Relaxed surfaces of TiMg2O3 (P31m)

Miller indices refer to the conventional cell with roughly a = 5.1 Å, c = 7.5 Å. A slab's termination, or an adsorbate's site, needn't be the most stable one. Unless it was free, the lattice is the bulk crystal's, which may come from another functional.

A (11-22) slab (30 Mg, 45 O and 15 Ti atoms, net moment 1.3 μB), relaxed in r2SCAN with the first 18 atoms held:
90
Lattice="8.7997 0 0 0.0214 9.1554 0 0 0 23.3441" pbc="T T F"
Ti 8.76 3.706 11.61
O 1.481 5.355 11.629
O 7.348 5.354 11.628
O 4.429 5.455 11.571
Mg 0.021 6.845 11.643
Mg 0.005 0.647 11.716
Mg 2.935 0.669 11.704
Mg 5.872 0.665 11.698
O 1.481 2.169 11.723
Ti 3.093 3.802 11.749
Ti 5.78 3.751 11.677
Mg 5.899 6.842 11.664
Mg 2.946 6.853 11.654
O 1.496 8.334 11.681
O 4.428 8.334 11.682
O 7.348 8.329 11.675
O 4.41 2.09 11.754
O 7.33 2.103 11.773
O 7.334 2.59 7.225
O 1.465 2.587 7.263
O 4.419 2.582 7.263
Mg 2.944 4.041 7.394
Mg 5.879 4.054 7.379
Mg 8.808 4.057 7.368
O 1.488 5.528 7.399
O 4.411 5.53 7.402
O 7.345 5.544 7.383
Mg 0.024 7.033 7.48
Mg 2.948 7.032 7.477
Mg 5.884 7.043 7.474
O 1.485 8.521 7.518
O 4.426 8.539 7.516
O 7.354 8.548 7.513
Ti 2.935 1.052 7.655
Ti 5.897 1.075 7.676
Ti 8.784 1.064 7.661
Ti 1.415 2.275 9.444
O 0.009 3.981 9.449
Ti 4.432 2.286 9.46
Ti 7.358 2.286 9.456
O 2.944 3.912 9.526
O 5.879 3.964 9.492
Mg 1.488 5.412 9.529
Mg 4.418 5.433 9.507
Mg 7.344 5.43 9.507
O 5.893 6.912 9.55
O 0.018 6.902 9.563
O 2.947 6.905 9.555
Mg 1.49 8.382 9.592
Mg 4.422 8.381 9.602
Mg 7.356 8.383 9.598
O 0.007 0.657 9.711
O 2.931 0.695 9.694
O 5.869 0.672 9.695
O 0.024 6.838 13.659
O 2.961 6.85 13.659
O 5.891 6.833 13.667
O 0.011 0.609 13.799
O 2.935 0.615 13.798
O 5.876 0.609 13.808
Mg 1.474 2.103 13.836
Mg 7.344 2.099 13.841
O 0.017 3.584 13.849
Mg 1.495 8.288 13.766
Mg 4.427 8.289 13.763
Mg 7.357 8.289 13.765
Mg 4.414 2.08 13.861
O 2.947 3.551 13.894
O 5.89 3.586 13.86
Ti 1.497 5.244 13.929
Ti 4.407 5.226 13.892
Ti 7.371 5.254 13.946
Ti 0.018 6.451 15.703
Ti 2.924 6.46 15.704
Ti 5.928 6.455 15.708
O 1.493 8.14 15.847
O 4.423 8.149 15.835
Mg 0.011 0.486 15.881
Mg 2.943 0.483 15.88
Mg 5.872 0.479 15.885
O 7.367 8.135 15.854
O 1.477 1.983 15.962
O 4.416 1.99 15.968
O 7.346 1.984 15.955
Mg 0.017 3.465 15.981
Mg 2.95 3.469 15.984
Mg 5.886 3.473 15.981
O 1.477 4.925 16.122
O 4.423 4.943 16.088
O 7.365 4.923 16.141

A (11-23) slab (36 Mg, 54 O and 18 Ti atoms, net moment 0.6 μB), relaxed in r2SCAN with the first 42 atoms held:
108
Lattice="8.7997 0 0 -4.3736 10.7726 0 0 0 25.2545" pbc="T T F"
O -2.902 10.421 10.667
O 0.027 10.351 10.713
O 2.947 10.367 10.729
Mg -1.449 8.948 10.943
Mg 1.489 8.942 10.938
Mg 4.422 8.928 10.959
O -2.909 7.481 11.212
O 0.023 7.482 11.213
O 2.943 7.475 11.208
Mg -1.459 6.024 11.476
Mg 1.494 6.015 11.487
Mg 4.416 6.014 11.466
O 2.944 4.548 11.744
O 5.876 4.55 11.745
O 0.024 4.636 11.669
Ti 4.355 2.929 12.049
Ti 1.375 2.987 12.106
Ti 7.488 3.051 12.167
O 0.005 1.373 12.507
O 2.925 1.389 12.523
O 5.876 1.443 12.461
Mg -2.906 10.737 12.732
Mg 2.956 10.742 12.737
Mg 0.027 10.722 12.753
O -1.452 9.27 13.001
O 1.496 9.275 13.006
O 4.428 9.276 13.007
Mg -2.901 7.81 13.281
Mg 0.021 7.808 13.26
Mg 2.946 7.818 13.27
O -1.451 6.343 13.537
O 1.481 6.345 13.539
O 4.429 6.431 13.463
Ti -0.04 4.724 13.843
Ti 5.78 4.781 13.9
Ti 3.093 4.845 13.96
O 1.481 3.238 14.255
O 4.41 3.167 14.301
O 7.33 3.183 14.317
Mg 0.005 1.744 14.547
Mg 2.935 1.764 14.53
Mg 5.872 1.759 14.525
Mg -1.455 5.133 7.216
Mg 1.476 5.136 7.215
Mg 4.413 5.135 7.222
O 0.01 3.74 7.606
O 2.939 3.748 7.596
O 5.88 3.746 7.596
Mg 1.476 2.332 7.843
Mg 4.407 2.337 7.825
O 2.943 0.907 7.942
Mg 7.338 2.331 7.85
O 0.01 0.906 7.996
O 5.865 0.906 7.968
Ti -2.88 10.296 8.658
Ti 0.027 10.305 8.665
Ti 2.948 10.291 8.675
O -1.45 8.705 8.9
O 1.483 8.695 8.904
O 4.427 8.702 8.919
Mg -2.918 7.223 9.042
Mg 0.02 7.224 9.049
Mg 2.951 7.225 9.044
O -1.46 5.689 9.348
O 1.488 5.687 9.342
O 4.415 5.684 9.364
Mg 0.009 4.225 9.627
Mg 2.942 4.221 9.627
Mg 5.885 4.208 9.642
O 4.41 2.752 9.909
O 1.479 2.727 9.972
O 7.336 2.72 9.962
Ti -0.021 1.107 10.184
Ti 2.984 1.104 10.165
Ti 5.838 1.089 10.167
O 1.476 0.313 14.798
O 4.4 0.302 14.793
O 7.329 0.322 14.782
Mg -1.443 9.629 15.044
Mg 1.486 9.653 15.046
Mg 4.441 9.655 15.041
O 2.967 8.226 15.249
O -2.936 8.173 15.29
O 0.064 8.162 15.292
Ti 1.657 6.508 15.72
Ti 4.315 6.495 15.665
O 0.037 5.04 15.98
O 5.898 5.034 15.995
Ti -1.45 6.722 15.964
O 2.948 4.918 16.118
Mg -1.446 3.611 16.315
Mg 1.467 3.563 16.332
Mg 4.423 3.554 16.361
O 0.009 2.133 16.625
O 2.936 2.091 16.631
O 5.876 2.132 16.645
Mg 1.457 0.657 16.863
Mg 4.418 0.668 16.855
Mg 7.334 0.671 16.853
O -1.431 9.963 17.125
O 1.509 9.97 17.087
O 4.402 9.98 17.071
Ti 2.981 8.324 17.252
Ti -2.773 8.305 17.367
Ti -0.104 8.352 17.353
O 4.44 7.248 17.643
O 1.476 7.258 17.6
O -1.407 7.314 18.199

A (11-21) slab (30 Mg, 45 O and 15 Ti atoms), relaxed in r2SCAN with the first 33 atoms held:
90
Lattice="8.7997 0 0 -4.3833 8.0294 0 0 0 26.7314" pbc="T T F"
O 4.41 0.517 11.425
O 7.33 0.524 11.447
O 1.481 0.601 11.416
Ti -0.04 2.115 11.711
Ti 5.78 2.14 11.788
Ti 3.093 2.171 11.87
O 4.429 3.811 12.134
O -1.451 3.699 12.161
O 1.481 3.7 12.163
Mg 0.021 5.134 12.568
Mg 2.946 5.139 12.581
Mg 5.899 5.126 12.587
O -1.452 6.557 12.989
O 1.496 6.56 12.996
O 4.428 6.561 12.997
Mg -2.906 7.991 13.404
Mg 0.027 7.968 13.416
Mg 2.956 7.993 13.41
O 0.015 1.321 13.832
O 5.886 1.405 13.822
O 2.935 1.328 13.853
Ti 4.365 2.919 14.118
Ti 1.385 2.944 14.195
Ti -1.302 2.975 14.277
O 0.034 4.615 14.54
O 2.953 4.503 14.568
O 5.885 4.504 14.57
Mg -1.449 5.943 14.988
Mg 1.504 5.93 14.994
Mg 4.426 5.938 14.975
O -2.899 7.364 15.403
O 0.033 7.365 15.404
O 2.953 7.361 15.396
O 1.488 2.227 7.524
Mg 5.871 3.635 7.721
Mg 0.051 3.583 7.765
Mg 2.914 3.582 7.758
O -1.439 4.986 8.135
O 4.392 4.987 8.149
O 1.484 4.993 8.161
Mg -2.915 6.406 8.581
Mg 0.01 6.394 8.592
Mg 2.942 6.4 8.589
O -1.437 7.825 9.015
O 4.413 7.815 9.005
O 1.453 7.754 9.057
Ti 1.455 1.34 9.158
Ti 7.172 1.341 9.431
Ti 4.544 1.341 9.534
O -0.009 2.899 9.723
O 2.976 2.85 9.759
O 5.872 3.015 9.769
Mg -1.453 4.344 10.158
Mg 1.486 4.303 10.163
Mg 4.412 4.359 10.156
O 0.014 5.728 10.592
O 2.946 5.738 10.584
O -2.909 5.778 10.575
Mg 1.492 7.142 11.01
Mg -1.463 7.194 10.985
Mg 4.429 7.184 10.988
Mg 0.007 0.708 15.836
Mg 2.959 0.747 15.832
Mg 5.87 0.727 15.833
O 7.327 2.1 16.203
O 1.503 2.244 16.188
O 4.414 2.229 16.197
Ti -0.087 3.712 16.527
Ti 5.988 3.764 16.637
Ti 3.004 3.779 16.734
O 1.5 5.282 16.945
O 4.401 5.341 16.923
O -1.42 5.41 16.927
Mg -2.906 6.799 17.502
Mg 0.028 6.796 17.605
Mg 2.965 6.799 17.631
O 0.024 0.18 17.819
O 2.944 0.201 17.804
O 5.882 0.179 17.834
Mg 1.486 1.538 18.243
Mg 4.426 1.541 18.235
Mg 7.358 1.547 18.228
O 0.049 2.921 18.642
O 5.886 2.927 18.656
Ti -1.44 4.448 18.685
O 2.959 2.87 18.753
Ti 4.368 4.432 18.769
Ti 1.578 4.467 18.787
O 0.006 5.577 19.206
O 2.991 5.615 19.355
